Relaxed surfaces of Gd2BiO2 (I4/mmm)

Miller indices refer to the conventional cell with roughly a = 3.9 Å, c = 13.6 Å. A slab's termination, or an adsorbate's site, needn't be the most stable one. Unless it was free, the lattice is the bulk crystal's, which may come from another functional.

A (103) slab (8 Bi, 16 Gd and 16 O atoms), relaxed in r2SCAN:
40
Lattice="7.8167 0 0 1.9542 8.9944 0 0 0 25.7542" pbc="T T F"
O 1.956 2.495 7.66
O 5.864 2.495 7.66
Gd 3.911 3.34 8.35
Gd 7.819 3.34 8.35
Gd 1.955 0.372 8.478
Gd 5.864 0.372 8.478
Bi 1.955 6.293 8.506
Bi 5.863 6.293 8.506
O 3.909 1.243 9.129
O 7.818 1.243 9.129
O 1.955 0.014 10.643
O 5.863 0.014 10.643
Gd 3.909 0.865 11.399
Gd 7.817 0.865 11.399
Gd 3.909 6.857 11.382
Gd 7.817 6.857 11.382
Bi 1.954 3.74 11.533
Bi 5.863 3.74 11.533
O 1.954 7.752 12.141
O 5.863 7.752 12.141
O 3.908 6.494 13.613
O 7.816 6.494 13.613
Bi 1.954 1.512 14.221
Bi 5.862 1.512 14.221
Gd 3.908 4.387 14.355
Gd 7.816 4.387 14.355
Gd 1.954 7.389 14.372
Gd 5.862 7.389 14.372
O 1.954 5.237 15.111
O 5.862 5.237 15.111
O 3.907 4.009 16.625
O 7.816 4.009 16.625
Bi 3.908 7.953 17.248
Bi 7.816 7.953 17.248
Gd 1.953 4.88 17.276
Gd 5.861 4.88 17.276
Gd 3.906 1.911 17.405
Gd 7.814 1.911 17.405
O 1.953 2.756 18.094
O 5.861 2.756 18.094

A (103) slab with Gd4O4 beyond the crystal's formula (6 Bi, 16 Gd and 16 O atoms), relaxed in r2SCAN:
38
Lattice="7.8167 0 0 1.9542 8.9944 0 0 0 25.7542" pbc="T T F"
O 1.923 2.786 7.762
O 5.908 2.933 7.799
Bi 1.898 6.859 8.299
Gd 3.869 3.544 8.519
Gd 7.892 3.718 8.535
Gd 1.832 0.678 8.561
Gd 5.991 0.771 8.554
O 3.907 1.347 9.097
O 7.838 1.628 9.344
O 1.95 0.16 10.712
O 5.878 0.196 10.694
Bi 5.796 4.132 11.225
Gd 7.893 6.975 11.338
Bi 2.033 3.971 11.374
Gd 3.843 6.966 11.444
Gd 3.912 0.983 11.478
Gd 7.825 1.029 11.572
O 5.879 7.775 12.065
O 1.94 7.856 12.221
O 7.835 6.385 13.53
O 3.895 6.467 13.687
Gd 7.812 4.218 14.18
Gd 3.908 4.264 14.273
Gd 5.931 7.275 14.308
Bi 5.787 1.276 14.378
Gd 1.882 7.267 14.413
Bi 2.024 1.115 14.526
O 5.87 5.087 15.04
O 1.942 5.051 15.058
O 7.798 3.619 16.408
O 3.913 3.901 16.655
Gd 7.745 1.529 17.216
Gd 3.951 1.703 17.232
Gd 1.829 4.476 17.197
Gd 5.988 4.569 17.191
Bi 7.876 7.382 17.453
O 1.911 2.314 17.953
O 5.897 2.461 17.99

A (103) slab with Bi2 beyond the crystal's formula (10 Bi, 16 Gd and 16 O atoms, net moment 0.1 μB), relaxed in r2SCAN:
42
Lattice="7.8167 0 0 1.9542 8.9944 0 0 0 30.2003" pbc="T T F"
Bi 1.956 7.922 8.307
O 1.954 2.548 9.842
O 5.87 2.519 9.82
Gd 3.919 3.309 10.519
Gd 7.815 3.36 10.482
Gd 1.89 0.446 10.621
Gd 5.932 0.434 10.615
Bi 1.951 6.272 10.75
Bi 5.853 6.063 10.958
O 3.914 1.209 11.272
O 7.818 1.336 11.393
O 5.88 0.043 12.846
O 1.942 0.036 12.856
Bi 5.843 3.954 13.5
Gd 3.91 0.884 13.556
Gd 7.82 0.909 13.628
Gd 3.902 6.899 13.626
Gd 7.825 6.904 13.619
Bi 1.985 3.772 13.718
O 1.954 7.781 14.375
O 5.865 7.779 14.357
O 3.908 6.467 15.846
O 7.819 6.465 15.833
Bi 5.834 1.459 16.509
Gd 7.814 4.341 16.574
Gd 3.911 4.363 16.636
Gd 1.951 7.341 16.587
Gd 5.869 7.348 16.576
Bi 1.975 1.308 16.685
O 5.875 5.214 17.344
O 1.941 5.204 17.353
O 7.817 3.922 18.812
O 3.906 4.034 18.921
Bi 3.92 8.165 19.257
Bi 7.825 7.949 19.478
Gd 1.896 4.816 19.58
Gd 5.92 4.802 19.576
Gd 3.9 1.932 19.669
Gd 7.822 1.889 19.702
O 1.95 2.728 20.369
O 5.864 2.696 20.351
Bi 7.814 6.287 21.911

A (103) slab with Gd8O8 beyond the crystal's formula (4 Bi, 16 Gd and 16 O atoms), relaxed in r2SCAN:
36
Lattice="7.8167 0 0 1.9542 8.9944 0 0 0 25.7542" pbc="T T F"
O 1.954 2.954 7.881
O 5.862 2.954 7.881
Gd 1.95 0.802 8.545
Gd 5.859 0.802 8.545
Gd 3.909 3.661 8.704
Gd 7.818 3.661 8.704
O 3.912 1.514 9.258
O 7.82 1.514 9.258
O 1.956 0.118 10.654
O 5.864 0.118 10.654
Bi 1.953 4.076 11.353
Bi 5.862 4.076 11.353
Gd 3.908 6.92 11.423
Gd 7.817 6.92 11.423
Gd 3.909 0.992 11.54
Gd 7.818 0.992 11.54
O 1.954 7.781 12.124
O 5.863 7.781 12.124
O 3.908 6.465 13.63
O 7.817 6.465 13.63
Gd 3.907 4.26 14.214
Gd 7.816 4.26 14.214
Gd 1.954 7.326 14.331
Gd 5.863 7.326 14.331
Bi 1.955 1.176 14.402
Bi 5.863 1.176 14.402
O 1.952 5.134 15.101
O 5.861 5.134 15.101
O 3.905 3.738 16.496
O 7.813 3.738 16.496
Gd 3.907 1.591 17.05
Gd 7.816 1.591 17.05
Gd 1.958 4.45 17.209
Gd 5.866 4.45 17.209
O 1.955 2.298 17.874
O 5.863 2.298 17.874

A (103) slab with Bi5Gd2 beyond the crystal's formula (12 Bi, 16 Gd and 14 O atoms), relaxed in r2SCAN:
42
Lattice="7.8167 0 0 1.9542 8.9944 0 0 0 30.2003" pbc="T T F"
Bi 5.375 8.166 8.085
Bi 2.273 8.139 8.157
O 5.862 2.89 10.1
Gd 5.865 0.715 10.598
Bi 1.977 6.39 10.66
Bi 5.843 6.614 10.67
Gd 1.948 0.381 10.778
Gd 4.095 3.724 10.993
Gd 7.625 3.738 10.992
O 3.785 1.559 11.352
O 7.926 1.565 11.358
O 5.871 0.201 12.806
O 1.938 0.124 12.967
Bi 1.949 4.008 13.608
Bi 5.872 4.019 13.641
Gd 3.889 6.953 13.648
Gd 7.83 7.002 13.602
Gd 3.912 1 13.659
Gd 7.805 1.017 13.68
O 1.933 7.843 14.396
O 5.876 7.831 14.372
O 3.887 6.426 15.844
O 7.829 6.414 15.82
Gd 7.82 4.247 16.534
Bi 1.936 1.244 16.575
Bi 5.859 1.256 16.606
Gd 3.896 4.264 16.555
Gd 1.932 7.256 16.612
Gd 5.874 7.304 16.567
O 5.87 5.138 17.249
O 1.937 5.06 17.41
O 4.023 3.703 18.864
O 7.699 3.697 18.859
Gd 3.713 1.538 19.221
Gd 8 1.523 19.223
Gd 5.86 4.881 19.437
Bi 3.921 7.642 19.547
Gd 1.943 4.546 19.617
Bi 7.785 7.869 19.555
O 1.946 2.371 20.115
Bi 4.391 6.089 22.131
Bi 7.494 6.116 22.057
